Relaxed surfaces of IrPd2Te2Si (Pnma)

Miller indices refer to the conventional cell with roughly a = 5.6 Å, b = 3.8 Å, c = 21.5 Å. A slab's termination, or an adsorbate's site, needn't be the most stable one. Unless it was free, the lattice is the bulk crystal's, which may come from another functional.

A (001) slab (4 Ir, 8 Pd, 4 Si and 8 Te atoms), relaxed in r2SCAN with the first 13 atoms held:
24
Lattice="3.7934 0 0 0 5.4733 0 0 0 35.0639" pbc="T T F"
Ir 2.845 0.01 12.31
Pd 2.845 2.779 12.973
Si 0.948 4.59 13.462
Si 2.845 0.884 14.575
Pd 0.948 2.695 15.064
Ir 0.948 5.463 15.728
Te 2.845 3.712 16.704
Te 0.948 0.873 18.359
Pd 2.845 2.598 19.185
Pd 2.845 5.334 20.052
Te 0.948 3.61 20.878
Te 2.845 0.976 22.533
Ir 0.948 2.726 23.509
Te 2.845 1.797 7.162
Pd 0.948 0.196 8.225
Pd 0.948 2.902 8.822
Te 2.845 4.535 9.709
Te 0.948 1.753 11.332
Pd 0.948 5.413 24.195
Si 2.845 3.642 24.639
Si 0.948 1.793 25.785
Pd 2.845 0.056 26.381
Ir 2.845 2.763 26.772
Te 0.948 4.381 27.981
